Relaxed point defects in SnGe3O8 (Immm)

Each is one defect in a periodic cell, named by the atoms that it adds and removes. Nearby atoms may have rearranged, and its site needn't be the most stable one. Unless it was free, the lattice is the bulk crystal's, which may come from another functional.

Pb in place of one Sn atom (Ge24O64PbSn7), loosely relaxed in r2SCAN:
96
Lattice="5.9144 6.3218 -6.4235 5.9144 6.3218 6.4235 5.9144 -6.3218 -6.4235" pbc="T T T"
Ge 10.36 -0.002 -9.615
O 10.445 1.892 -9.634
O 13.218 1.893 -9.635
Ge 11.831 3.155 -9.637
O 8.87 -0.001 -8.408
O 8.882 -3.145 -7.623
O 8.882 3.143 -7.624
O 11.832 3.153 -7.647
Ge 7.419 -3.153 -6.426
O 7.488 -1.266 -6.424
O 10.257 -1.263 -6.426
Sn 5.918 -0.001 -6.426
Ge 8.875 -0.001 -6.425
O 7.489 1.264 -6.424
O 10.257 1.261 -6.426
Ge 7.419 3.151 -6.426
Ge 10.341 3.153 -6.427
Ge 13.323 3.154 -6.426
O 7.556 5.035 -6.426
O 10.27 5.048 -6.427
O 16.109 5.033 -6.43
O 13.392 5.051 -6.426
Ge 8.903 6.32 -6.424
O 5.918 -3.18 -5.208
O 8.882 -3.146 -5.228
O 8.882 3.145 -5.228
O 5.917 3.177 -5.209
O 11.831 3.153 -5.204
O 5.917 -0.002 -4.411
O 8.871 -0.001 -4.443
O 5.917 6.319 -4.355
O 8.881 6.32 -4.425
O 11.833 6.32 -4.409
O 14.782 6.32 -4.426
Sn 2.961 -3.162 -3.214
O 4.537 -1.898 -3.218
O 7.298 -1.899 -3.219
Ge 4.456 -0.001 -3.214
Ge 7.378 -0.002 -3.216
Ge 10.361 -0.002 -3.234
O 4.536 1.895 -3.218
O 7.298 1.896 -3.22
O 10.446 1.892 -3.215
O 13.218 1.892 -3.217
Sn 2.96 3.159 -3.214
Ge 5.917 3.164 -3.211
Sn 8.875 3.159 -3.214
Ge 11.832 3.155 -3.217
O 4.531 4.426 -3.21
O 7.304 4.426 -3.211
O 10.451 4.423 -3.209
O 13.213 4.424 -3.21
Ge 7.389 6.32 -3.19
Ge 10.371 6.32 -3.215
Ge 13.293 6.32 -3.214
O 10.451 8.217 -3.21
O 13.213 8.217 -3.212
O 2.966 -0.001 -2.003
O 5.918 -0.001 -2.021
O 8.866 -0.001 -2.003
O 5.917 6.321 -2.001
O 8.88 6.321 -1.985
O 11.832 6.321 -2.017
O 11.832 3.144 -1.219
O 5.918 3.165 -1.224
O 8.867 3.176 -1.2
O 8.867 9.465 -1.2
O 11.833 9.496 -1.22
Pb 0.002 0.001 -0.001
Sn 5.913 -0.001 -0.003
Ge 8.851 -0.002 -0.005
O 1.643 1.285 -0.002
O 4.356 1.271 -0.003
O 7.478 1.268 -0.002
O 10.193 1.287 -0.004
Ge 4.427 3.167 -0.002
Ge 7.408 3.166 -0.002
Ge 10.332 3.17 -0.003
O 7.492 5.057 -0.002
O 10.261 5.056 -0.003
Sn 5.919 6.321 -0.001
Ge 8.873 6.32 -0.001
O 7.493 7.584 -0.002
O 10.261 7.585 -0.002
Ge 10.331 9.472 -0.002
O 5.917 3.166 1.219
O 8.868 3.176 1.195
O 8.868 9.467 1.195
O 5.917 6.321 1.999
O 8.88 6.321 1.98
Sn 2.961 3.159 3.21
Ge 5.918 3.164 3.209
O 4.531 4.426 3.207
O 7.304 4.426 3.205
Ge 7.389 6.32 3.189
O 5.918 6.319 4.353

Pb in place of one Sn atom (Ge24O64PbSn7, charge +2), loosely relaxed in r2SCAN:
96
Lattice="5.9144 6.3218 -6.4235 5.9144 6.3218 6.4235 5.9144 -6.3218 -6.4235" pbc="T T T"
O 13.157 1.818 -9.757
O 10.436 1.965 -9.72
Ge 10.213 0.22 -9.469
O 8.817 -0.001 -8.35
O 11.803 0.075 -8.447
O 11.831 3.138 -7.672
O 8.879 3.151 -7.633
O 10.262 -1.259 -6.459
O 16.087 5.019 -6.509
Ge 7.409 -3.139 -6.436
O 7.489 -1.268 -6.42
Sn 5.923 -0.002 -6.411
Ge 8.872 -0.005 -6.356
Sn 11.834 0.009 -6.408
O 7.494 1.258 -6.399
O 10.252 1.263 -6.444
Ge 7.426 3.131 -6.427
Ge 10.34 3.163 -6.429
Ge 13.318 3.159 -6.443
O 7.542 5.04 -6.379
O 10.262 5.061 -6.433
O 13.391 5.055 -6.435
Ge 8.895 6.329 -6.408
O 8.879 -3.14 -5.259
O 5.919 -3.134 -5.201
O 5.945 3.158 -5.211
O 8.89 3.152 -5.231
O 11.836 3.168 -5.22
O 14.801 3.183 -5.243
O 5.92 0.018 -4.388
O 8.874 -0.023 -4.43
O 8.863 6.299 -4.387
O 11.817 6.316 -4.411
O 14.745 6.326 -4.368
O 5.492 5.709 -4.256
O 4.779 4.585 -3.459
Sn 14.76 3.149 -3.257
Ge 5.921 -3.12 -3.222
O 4.537 -1.869 -3.197
O 7.315 -1.913 -3.201
Ge 4.459 0.012 -3.197
Ge 7.39 -0.017 -3.198
Ge 10.359 -0.021 -3.233
O 7.362 1.874 -3.228
O 10.472 1.881 -3.24
O 13.215 1.893 -3.242
O 4.552 1.977 -3.225
Ge 6.02 3.091 -3.231
Sn 8.927 3.147 -3.214
Ge 11.839 3.154 -3.222
O 7.355 4.426 -3.169
O 10.472 4.428 -3.192
O 13.22 4.432 -3.202
Ge 10.383 6.317 -3.206
Ge 13.247 6.34 -3.217
O 10.45 8.205 -3.23
O 13.212 8.241 -3.215
Sn 8.861 9.43 -3.242
Ge 7.466 6.283 -3.048
O 11.829 0.02 -2.086
O 2.958 0.032 -1.994
O 5.919 0.041 -2.016
O 8.876 0.023 -1.994
O 11.828 6.336 -2.006
O 8.922 6.347 -1.933
O 5.919 3.181 -1.266
O 8.897 3.131 -1.194
O 11.836 3.123 -1.217
O 2.99 3.191 -1.248
O 8.851 9.42 -1.223
O 11.838 9.496 -1.224
Sn 5.914 0.007 0.001
Ge 8.842 0.001 -0.001
O 4.344 1.277 0.006
O 7.482 1.275 0.013
Ge 4.435 3.171 -0.015
Ge 7.419 3.172 -0.012
Ge 10.341 3.179 0.014
O 7.495 5.068 -0.048
O 10.264 5.061 0.005
Ge 8.884 6.327 0.043
O 7.496 7.587 0.021
O 10.269 7.588 0.03
Ge 10.339 9.456 -0.036
O 1.602 1.275 0.069
O 10.224 1.265 0.13
O 5.92 3.179 1.193
O 8.862 3.208 1.194
O 5.912 6.306 2.001
O 8.888 6.333 2
Ge 5.902 3.167 3.197
Sn 8.844 3.237 3.2
O 4.509 4.409 3.207
O 7.271 4.455 3.212
Ge 7.383 6.334 3.185
Pb 5.899 6.277 6.368
